Relaxed structures: R-3 CaPdF6(01-12) on P6322 BaAl2O4(0001)

3 cells of CaPdF6(01-12) on 4 of BaAl2O4(0001), with [2-1-10] along [11-20]; the film is strained by +4.9% and +2.5% in the plane and −0.7% along its normal. The learned potential PET-MAD placed the film on the substrate, for up to three pairs of terminations. DFT then relaxed up to 6 Å on each side of the interface, with the rest of the substrate held and the rest of the film rigid, and the same atoms of each slab alone.

The interface (40 Al, 20 Ba, 15 Ca, 90 F, 80 O and 15 Pd atoms), relaxed in r2SCAN+rVV10:
260
Lattice="5.1834 0 0 0 17.9559 0 0 0 53.76" pbc="T T F"
O 2.599 1.495 7.019
O 0.008 5.984 7.019
O 2.599 10.473 7.019
O 0.008 14.962 7.019
Ba 5.179 -0.001 7.278
Ba 2.587 4.488 7.278
Ba 5.179 8.977 7.278
Ba 2.587 13.466 7.278
Al 2.592 1.497 8.748
Al 0 5.986 8.748
Al 2.592 10.475 8.748
Al 0 14.964 8.748
O 3.359 0.008 9.333
O 0.914 1.577 9.324
O 3.496 2.91 9.33
O 0.767 4.497 9.333
O 3.506 6.067 9.324
O 0.904 7.398 9.33
O 3.359 8.986 9.333
O 0.914 10.555 9.324
O 3.496 11.887 9.33
O 0.767 13.475 9.333
O 3.506 15.044 9.324
O 0.904 16.376 9.33
Al 5.182 2.993 9.808
Al 2.591 7.482 9.808
Al 5.182 11.971 9.808
Al 2.591 16.46 9.808
Ba 5.183 0.001 11.548
O 0 2.989 11.549
Ba 2.591 4.49 11.548
O 2.592 7.478 11.549
Ba 5.183 8.979 11.548
O 0 11.967 11.549
Ba 2.591 13.468 11.548
O 2.592 16.456 11.549
Al 0 2.993 13.289
Al 2.592 7.482 13.289
Al 0 11.971 13.289
Al 2.592 16.459 13.289
O 1.823 0 13.767
O 4.272 1.579 13.767
O 1.68 2.91 13.767
O 4.415 4.489 13.767
O 1.68 6.068 13.767
O 4.272 7.399 13.767
O 1.823 8.978 13.767
O 4.272 10.556 13.767
O 1.68 11.888 13.767
O 4.415 13.467 13.767
O 1.68 15.046 13.767
O 4.272 16.377 13.767
Al 2.592 1.496 14.244
Al 0 5.985 14.244
Al 2.592 10.474 14.244
Al 0 14.963 14.244
Ba 0 0 15.983
O 2.592 1.496 15.983
Ba 2.592 4.489 15.983
O 0 5.985 15.983
Ba 0 8.978 15.983
O 2.592 10.474 15.983
Ba 2.592 13.467 15.983
O 0 14.963 15.983
Al 2.592 1.496 17.723
Al 0 5.985 17.723
Al 2.592 10.474 17.723
Al 0 14.963 17.723
O 3.361 0 18.2
O 0.911 1.579 18.2
O 3.503 2.91 18.2
O 0.769 4.489 18.2
O 3.503 6.068 18.2
O 0.911 7.399 18.2
O 3.361 8.978 18.2
O 0.911 10.556 18.2
O 3.503 11.888 18.2
O 0.769 13.467 18.2
O 3.503 15.046 18.2
O 0.911 16.377 18.2
Al 0 2.993 18.677
Al 2.592 7.482 18.677
Al 0 11.971 18.677
Al 2.592 16.459 18.677
Ba 0 0 20.417
O 0 2.993 20.417
Ba 2.592 4.489 20.417
O 2.592 7.482 20.417
Ba 0 8.978 20.417
O 0 11.971 20.417
Ba 2.592 13.467 20.417
O 2.592 16.459 20.417
Al 0 2.993 22.156
Al 2.592 7.482 22.156
Al 0 11.971 22.156
Al 2.592 16.459 22.156
O 1.823 0 22.633
O 4.272 1.579 22.633
O 1.68 2.91 22.633
O 4.415 4.489 22.633
O 1.68 6.068 22.633
O 4.272 7.399 22.633
O 1.823 8.978 22.633
O 4.272 10.556 22.633
O 1.68 11.888 22.633
O 4.415 13.467 22.633
O 1.68 15.046 22.633
O 4.272 16.377 22.633
Al 5.159 5.993 23.141
Al 0.013 14.959 23.099
Al 2.606 1.467 23.151
Al 2.568 10.488 23.157
Ba 0.081 8.949 24.744
Ba 2.672 4.471 24.784
Ba 2.781 13.529 24.819
O 0.035 14.958 24.821
Ba 0.085 17.89 24.838
O 2.675 1.219 24.896
O 4.822 6.108 24.875
O 2.261 10.503 24.916
O 4.142 11.637 26.432
Al 0.224 5.996 26.528
O 1.531 7.132 26.476
Al 2.628 1.467 26.648
O 0.849 4.397 26.639
Al 2.872 10.476 26.56
Al 0.32 14.975 26.565
O 1.351 16.391 26.661
O 3.57 2.924 26.796
O 3.646 8.967 26.814
O 1.135 13.431 26.808
O 0.93 1.564 26.981
O 3.835 15.233 26.993
Al 0.048 3.004 27.188
Al 2.943 7.521 27.331
Al 0.3 12.064 27.415
Al 2.83 16.514 27.491
O 3.43 0.192 27.605
O 4.139 6.318 27.721
O 1.418 10.621 27.753
F 4.738 12.725 28.789
F 0.147 15.38 28.799
F 5.077 3.31 28.95
F 2.416 7.922 29.031
F 2.679 16.392 29.335
F 2.459 4.695 29.524
F 5.07 8.555 29.521
Pd 1.475 9.662 29.612
F 2.24 1.927 29.694
F 3.112 10.631 29.791
Ca 4.005 0.525 29.933
F 2.123 13.729 29.904
Ca 4.017 6.395 30.026
Pd 1.282 15.394 30.328
Pd 1.266 3.44 30.363
F 0.58 11.11 30.465
Ca 3.967 12.581 30.717
F 0.444 17.095 30.704
F 0.285 4.977 30.956
F 0.074 2.19 31.214
F 5.131 14.472 31.325
F 1.642 8.871 31.433
F 2.332 3.38 31.931
F 2.892 0.109 31.969
F 2.804 6.105 32.008
F 2.316 15.284 31.985
F 2.465 11.957 32.199
F 5.022 6.826 33.134
F 4.947 12.73 33.062
F 4.285 10.082 33.18
F 4.411 16.118 33.247
F 5.098 0.758 33.269
F 4.39 4.128 33.262
Ca 0.961 2.741 33.737
Ca 0.975 8.751 33.666
Ca 0.958 14.771 33.733
Pd 3.531 5.765 33.756
Pd 3.477 11.726 33.791
Pd 3.544 17.734 33.758
F 2.724 1.43 34.326
F 2.724 7.416 34.326
F 2.724 13.401 34.326
F 2.005 4.734 34.374
F 2.005 10.719 34.374
F 2.005 16.705 34.374
F 4.375 5.47 35.442
F 4.375 11.455 35.442
F 4.375 17.441 35.442
F 0.064 2.403 35.804
F 0.064 8.388 35.804
F 0.064 14.373 35.804
F 1.712 0.466 36.919
F 2.43 3.147 36.871
F 1.712 6.451 36.919
F 2.43 9.132 36.871
F 1.712 12.437 36.919
F 2.43 15.118 36.871
Pd 0.923 2.124 37.493
Ca 3.513 5.118 37.494
Pd 0.923 8.11 37.493
Ca 3.513 11.104 37.494
Pd 0.923 14.095 37.493
Ca 3.513 17.089 37.494
F 4.597 1.102 38.112
F 0.132 3.783 38.063
F 4.597 7.087 38.112
F 0.132 9.769 38.063
F 4.597 13.072 38.112
F 0.132 15.754 38.063
F 1.784 1.838 39.18
F 1.784 7.823 39.18
F 1.784 13.808 39.18
F 2.655 4.756 39.541
F 2.655 10.741 39.541
F 2.655 16.726 39.541
F 5.022 5.5 40.608
F 5.022 11.485 40.608
F 5.022 17.471 40.608
F 4.304 2.819 40.657
F 4.304 8.804 40.657
F 4.304 14.79 40.657
Ca 0.922 1.486 41.232
Pd 3.515 4.477 41.23
Ca 0.922 7.471 41.232
Pd 3.515 10.463 41.23
Ca 0.922 13.457 41.232
Pd 3.515 16.448 41.23
F 2.692 0.132 41.812
F 2.692 6.117 41.812
F 2.692 12.102 41.812
F 2.031 3.434 41.884
F 2.031 9.42 41.884
F 2.031 15.405 41.884
F 4.373 4.207 42.919
F 4.373 10.192 42.919
F 4.373 16.177 42.919
F 5.136 1.16 43.238
F 5.136 7.145 43.238
F 5.136 13.13 43.238
F 2.186 1.998 44.48
F 1.578 5.27 44.465
F 2.186 7.983 44.48
F 1.578 11.255 44.465
F 2.186 13.968 44.48
F 1.578 17.241 44.465
Ca 3.346 3.912 44.846
Ca 3.346 9.897 44.846
Ca 3.346 15.882 44.846
Pd 0.699 0.902 45.021
Pd 0.699 6.888 45.021
Pd 0.699 12.873 45.021
F 4.384 5.797 45.533
F 4.384 11.782 45.533
F 4.384 17.767 45.533
F 4.99 2.525 45.567
F 4.99 8.51 45.567
F 4.99 14.495 45.567
F 1.465 0.676 46.716
F 1.465 6.661 46.716
F 1.465 12.646 46.716

The strained slab of R-3 CaPdF6(01-12) alone (15 Ca, 90 F and 15 Pd atoms), relaxed in r2SCAN+rVV10:
120
Lattice="5.1834 0 0 0 17.9559 0 0 0 32" pbc="T T F"
F 0.517 3.569 6.795
F 0.517 9.554 6.795
F 0.517 15.539 6.795
F 2.148 1.735 7.967
F 2.736 4.443 8.016
F 2.148 7.72 7.967
F 2.736 10.428 8.016
F 2.148 13.705 7.967
F 2.736 16.413 8.016
Pd 1.241 3.346 8.503
Pd 1.241 9.331 8.503
Pd 1.241 15.317 8.503
Ca 3.776 0.34 8.689
Ca 3.776 6.326 8.689
Ca 3.776 12.311 8.689
F 4.934 2.245 9.02
F 0.339 4.956 9.042
F 4.934 8.23 9.02
F 0.339 10.942 9.042
F 4.934 14.215 9.02
F 0.339 16.927 9.042
F 1.96 3.08 10.295
F 1.96 9.066 10.295
F 1.96 15.051 10.295
F 2.651 0.035 10.572
F 2.651 6.02 10.572
F 2.651 12.006 10.572
F 4.977 0.804 11.611
F 4.977 6.789 11.611
F 4.977 12.775 11.611
F 4.325 4.12 11.69
F 4.325 10.105 11.69
F 4.325 16.091 11.69
Ca 0.922 2.762 12.241
Ca 0.922 8.748 12.241
Ca 0.922 14.733 12.241
Pd 3.494 5.752 12.267
Pd 3.494 11.737 12.267
Pd 3.494 17.722 12.267
F 2.705 1.424 12.829
F 2.705 7.409 12.829
F 2.705 13.394 12.829
F 1.986 4.728 12.878
F 1.986 10.713 12.878
F 1.986 16.698 12.878
F 4.357 5.464 13.946
F 4.357 11.449 13.946
F 4.357 17.434 13.946
F 0.045 2.396 14.307
F 0.045 8.381 14.307
F 0.045 14.367 14.307
F 1.694 0.46 15.422
F 2.412 3.14 15.374
F 1.694 6.445 15.422
F 2.412 9.126 15.374
F 1.694 12.43 15.422
F 2.412 15.111 15.374
Pd 0.904 2.118 15.996
Ca 3.495 5.112 15.998
Pd 0.904 8.103 15.996
Ca 3.495 11.097 15.998
Pd 0.904 14.088 15.996
Ca 3.495 17.082 15.998
F 4.578 1.095 16.615
F 0.113 3.777 16.567
F 4.578 7.081 16.615
F 0.113 9.762 16.567
F 4.578 13.066 16.615
F 0.113 15.747 16.567
F 1.765 1.831 17.683
F 1.765 7.817 17.683
F 1.765 13.802 17.683
F 2.637 4.749 18.045
F 2.637 10.734 18.045
F 2.637 16.72 18.045
F 5.003 5.493 19.112
F 5.003 11.479 19.112
F 5.003 17.464 19.112
F 4.285 2.813 19.16
F 4.285 8.798 19.16
F 4.285 14.783 19.16
Ca 0.903 1.48 19.735
Pd 3.496 4.471 19.734
Ca 0.903 7.465 19.735
Pd 3.496 10.456 19.734
Ca 0.903 13.45 19.735
Pd 3.496 16.441 19.734
F 2.673 0.125 20.315
F 2.673 6.111 20.315
F 2.673 12.096 20.315
F 2.013 3.428 20.387
F 2.013 9.413 20.387
F 2.013 15.399 20.387
F 4.355 4.2 21.423
F 4.355 10.185 21.423
F 4.355 16.171 21.423
F 5.117 1.153 21.742
F 5.117 7.139 21.742
F 5.117 13.124 21.742
F 2.167 1.991 22.984
F 1.559 5.263 22.969
F 2.167 7.977 22.984
F 1.559 11.249 22.969
F 2.167 13.962 22.984
F 1.559 17.234 22.969
Ca 3.327 3.905 23.349
Ca 3.327 9.891 23.349
Ca 3.327 15.876 23.349
Pd 0.68 0.896 23.525
Pd 0.68 6.881 23.525
Pd 0.68 12.866 23.525
F 4.365 5.79 24.037
F 4.365 11.776 24.037
F 4.365 17.761 24.037
F 4.971 2.518 24.07
F 4.971 8.504 24.07
F 4.971 14.489 24.07
F 1.446 0.669 25.219
F 1.446 6.655 25.219
F 1.446 12.64 25.219

The interface (40 Al, 20 Ba, 15 Ca, 90 F, 80 O and 15 Pd atoms), relaxed in r2SCAN+rVV10:
260
Lattice="5.1834 0 0 0 17.9559 0 0 0 53.76" pbc="T T F"
Al 2.585 1.495 7.04
Al 5.177 5.984 7.04
Al 2.585 10.473 7.04
Al 5.177 14.962 7.04
O 3.333 0.004 7.258
O 0.919 1.592 7.25
O 3.5 2.888 7.27
O 0.742 4.493 7.258
O 3.511 6.081 7.25
O 0.908 7.376 7.27
O 3.333 8.982 7.258
O 0.919 10.57 7.25
O 3.5 11.865 7.27
O 0.742 13.471 7.258
O 3.511 15.059 7.25
O 0.908 16.354 7.27
Al 5.178 2.991 7.691
Al 2.587 7.48 7.691
Al 5.178 11.969 7.691
Al 2.587 16.458 7.691
Ba 5.179 -0.001 9.424
O 0.004 2.99 9.44
Ba 2.587 4.488 9.424
O 2.596 7.479 9.44
Ba 5.179 8.977 9.424
O 0.004 11.967 9.44
Ba 2.587 13.466 9.424
O 2.596 16.456 9.44
Al 0 2.993 11.179
Al 2.592 7.482 11.179
Al 0 11.971 11.179
Al 2.592 16.459 11.179
O 1.823 0 11.656
O 4.272 1.579 11.656
O 1.68 2.91 11.656
O 4.415 4.489 11.656
O 1.68 6.068 11.656
O 4.272 7.399 11.656
O 1.823 8.978 11.656
O 4.272 10.556 11.656
O 1.68 11.888 11.656
O 4.415 13.467 11.656
O 1.68 15.046 11.656
O 4.272 16.377 11.656
Al 2.592 1.496 12.134
Al 0 5.985 12.134
Al 2.592 10.474 12.134
Al 0 14.963 12.134
Ba 0 0 13.873
O 2.592 1.496 13.873
Ba 2.592 4.489 13.873
O 0 5.985 13.873
Ba 0 8.978 13.873
O 2.592 10.474 13.873
Ba 2.592 13.467 13.873
O 0 14.963 13.873
Al 2.592 1.496 15.612
Al 0 5.985 15.612
Al 2.592 10.474 15.612
Al 0 14.963 15.612
O 3.361 0 16.09
O 0.911 1.579 16.09
O 3.503 2.91 16.09
O 0.769 4.489 16.09
O 3.503 6.068 16.09
O 0.911 7.399 16.09
O 3.361 8.978 16.09
O 0.911 10.556 16.09
O 3.503 11.888 16.09
O 0.769 13.467 16.09
O 3.503 15.046 16.09
O 0.911 16.377 16.09
Al 0 2.993 16.567
Al 2.592 7.482 16.567
Al 0 11.971 16.567
Al 2.592 16.459 16.567
Ba 0 0 18.306
O 0 2.993 18.306
Ba 2.592 4.489 18.306
O 2.592 7.482 18.306
Ba 0 8.978 18.306
O 0 11.971 18.306
Ba 2.592 13.467 18.306
O 2.592 16.459 18.306
Al 0 2.993 20.046
Al 2.592 7.482 20.046
Al 0 11.971 20.046
Al 2.592 16.459 20.046
O 1.823 0 20.523
O 4.272 1.579 20.523
O 1.68 2.91 20.523
O 4.415 4.489 20.523
O 1.68 6.068 20.523
O 4.272 7.399 20.523
O 1.823 8.978 20.523
O 4.272 10.556 20.523
O 1.68 11.888 20.523
O 4.415 13.467 20.523
O 1.68 15.046 20.523
O 4.272 16.377 20.523
Al 2.592 1.496 21
Al 0 5.985 21
Al 2.592 10.474 21
Al 0 14.963 21
O 2.554 1.412 22.741
Ba 0.095 8.904 22.725
O 2.471 10.564 22.712
Ba 2.564 13.444 22.697
O 0.117 15.077 22.74
Ba 5.144 17.924 22.728
Ba 2.581 4.473 22.811
O 5.179 6.024 22.793
Al 2.563 10.43 24.432
Al 2.494 1.397 24.48
O 3.293 8.83 24.5
Al 0.006 14.921 24.476
Al 0.01 5.935 24.584
O 3.453 14.974 24.743
O 0.747 13.37 24.814
O 3.403 2.824 24.924
O 0.719 4.363 24.926
O 3.499 11.802 24.92
O 0.814 1.506 24.958
O 0.91 10.468 24.982
O 3.246 17.872 25.026
O 3.531 5.997 25.154
O 0.962 7.29 25.159
O 0.877 16.239 25.233
Al 5.173 11.91 25.41
Al 5.068 2.914 25.465
Al 2.67 7.475 25.474
Al 2.608 16.312 25.523
O 3.029 8.552 26.832
Ba 2.591 13.356 27.035
O 5.166 11.975 27.141
Ba 4.928 0.01 27.194
O 4.976 2.869 27.219
Ba 2.416 3.879 27.219
O 3.101 15.949 27.173
Ba 0.43 9.29 27.375
F 1.712 6.437 27.881
F 2.285 0.678 27.993
F 2.499 11.282 28.638
F 0.751 13.542 29.416
F 1.012 16.646 29.534
F 3.474 5.12 29.6
F 0.949 4.665 29.659
F 0.447 1.386 29.807
Pd 1.921 6.353 29.779
F 0.325 7.525 29.844
F 2.896 8.04 29.751
Pd 2.067 0.335 29.889
F 0.379 10.732 30.041
F 3.67 17.19 29.957
F 3.011 2.053 30.061
Pd 1.804 12.085 30.246
F 3.243 13.44 30.256
Ca 4.699 15.173 30.599
Ca 4.658 3.352 30.696
Ca 4.328 9.162 31.029
F 2.941 10.909 31.306
F 2.151 6.207 31.696
F 1.913 0.087 31.786
F 1.342 15.186 31.947
F 1.354 3.05 31.977
F 1.274 8.929 31.987
F 1.241 12.654 31.968
F 4.724 4.811 32.842
F 4.194 2.186 32.866
F 4.198 14.219 32.87
F 4.149 8.113 33.04
F 4.764 10.772 33.032
F 4.751 16.827 32.967
Ca 3.025 12.247 33.607
Ca 3.08 0.278 33.718
Pd 0.516 3.256 33.675
Pd 0.528 9.22 33.721
Pd 0.525 15.253 33.679
Ca 3.057 6.201 33.756
F 1.341 1.606 34.274
F 2.059 4.287 34.323
F 1.341 7.591 34.274
F 2.059 10.272 34.323
F 1.341 13.576 34.274
F 2.059 16.258 34.323
F 4.873 3.551 35.391
F 4.873 9.536 35.391
F 4.873 15.522 35.391
F 4.001 0.633 35.752
F 4.001 6.619 35.752
F 4.001 12.604 35.752
F 1.634 5.874 36.819
F 1.634 11.86 36.819
F 1.634 17.845 36.819
F 2.352 2.57 36.867
F 2.352 8.555 36.867
F 2.352 14.54 36.867
Pd 3.142 0.912 37.441
Ca 0.551 3.903 37.442
Pd 3.142 6.897 37.441
Ca 0.551 9.888 37.442
Pd 3.142 12.882 37.441
Ca 0.551 15.873 37.442
F 3.932 5.238 38.011
F 3.932 11.223 38.011
F 3.932 17.208 38.011
F 4.651 1.934 38.06
F 4.651 7.919 38.06
F 4.651 13.905 38.06
F 2.281 1.198 39.128
F 2.281 7.183 39.128
F 2.281 13.169 39.128
F 1.409 4.266 39.49
F 1.409 10.251 39.49
F 1.409 16.236 39.49
F 4.944 0.217 40.605
F 4.226 3.521 40.557
F 4.944 6.202 40.605
F 4.226 9.507 40.557
F 4.944 12.187 40.605
F 4.226 15.492 40.557
Ca 3.143 1.55 41.18
Pd 0.55 4.544 41.179
Ca 3.143 7.535 41.18
Pd 0.55 10.529 41.179
Ca 3.143 13.52 41.18
Pd 0.55 16.515 41.179
F 1.373 2.904 41.76
F 2.033 5.587 41.832
F 1.373 8.889 41.76
F 2.033 11.572 41.832
F 1.373 14.875 41.76
F 2.033 17.557 41.832
F 4.874 4.815 42.868
F 4.874 10.8 42.868
F 4.874 16.785 42.868
F 4.112 1.876 43.187
F 4.112 7.861 43.187
F 4.112 13.847 43.187
F 1.879 1.038 44.429
F 2.486 3.751 44.413
F 1.879 7.024 44.429
F 2.486 9.737 44.413
F 1.879 13.009 44.429
F 2.486 15.722 44.413
Ca 0.719 5.109 44.794
Ca 0.719 11.095 44.794
Ca 0.719 17.08 44.794
Pd 3.365 2.134 44.97
Pd 3.365 8.119 44.97
Pd 3.365 14.104 44.97
F 4.258 0.511 45.515
F 4.864 3.224 45.482
F 4.258 6.496 45.515
F 4.864 9.21 45.482
F 4.258 12.482 45.515
F 4.864 15.195 45.482
F 2.6 2.36 46.664
F 2.6 8.345 46.664
F 2.6 14.331 46.664
